Monoclinic KRbAg2ZrTe4 from first principles

This crystal was modelled from Rb2Li2ZrTe4 (C222; itself a constructed crystal) by replacing 50% of the Rb by K in an ordered pattern, then replacing Li by Ag.

The geometry is from HSE06 (our DFT code, 420 eV cutoff) under symmetry constraints. Single-point runs followed with revTPSS (VASP). Values from r2SCAN (our DFT code) and the machine-learned potential SevenNet-l3i5 follow a separate relaxation.

Computing times, on virtual CPUs of a shared AMD EPYC server
Method | k-points | One run
HSE06 (our DFT code) | 3×3×3 | 93 s on 2 CPUs
r2SCAN (our DFT code) | 4×4×4 | 2.3 min on 1 CPU
revTPSS (VASP) | 4×4×4 | not given
DD-RSH-CAM (VASP) | 2×2×2 | not given
SevenNet-l3i5 | n/a | under 1 s on 1 CPU
One run is the wall time to compute the 9-atom cell from scratch, at fixed geometry with those k-points, plus any analysis of its bands, orbitals and charges, which differs between methods. One run of DD-RSH-CAM (VASP) leaves out the run for its permittivity. Semilocal runs correct the energies, forces and stresses of HSE06 (our DFT code) for a coarse k-mesh, and a single run's time leaves them out.

Spin-orbit coupling is left out of the properties listed below, though the crystal holds Te. The HSE06 k-mesh is coarse, which can put its gap about 0.05 eV off.

{"space_group": "P2 (No. 3)", "abc_angstrom": [6.559, 6.543, 8.059], "angles": [90, 112.57, 90], "sites": [["Ag", "1a", 0, 0.9993, 0], ["Ag", "1c", 0.5, 0.4987, 0], ["K", "1d", 0.5, 0.7565, 0.5], ["Rb", "1b", 0, 0.2558, 0.5], ["Zr", "1c", 0.5, 0.9977, 0], ["Te", "2e", 0.3658, 0.2368, 0.2199], ["Te", "2e", 0.1571, 0.7592, 0.7804]]}

Band gap (eV): HSE06 gives 2.03, r2SCAN gives 1.62, revTPSS gives 1.47
Formation energy (eV/atom): HSE06 gives −0.907, r2SCAN gives −0.912, SevenNet-l3i5 gives −0.792
Volume per atom (Å³): HSE06 gives 35.48, r2SCAN gives 34.97, SevenNet-l3i5 gives 36.22
Bulk modulus (GPa): SevenNet-l3i5 gives 15
Harmonic-mean electron mass (m_e): r2SCAN gives 0.638
Harmonic-mean hole mass (m_e): r2SCAN gives 0.69
Shear modulus (GPa): SevenNet-l3i5 gives 5

In HSE06 the gap is indirect.

At 0 K, HSE06 finds no imaginary vibration at the zone centre.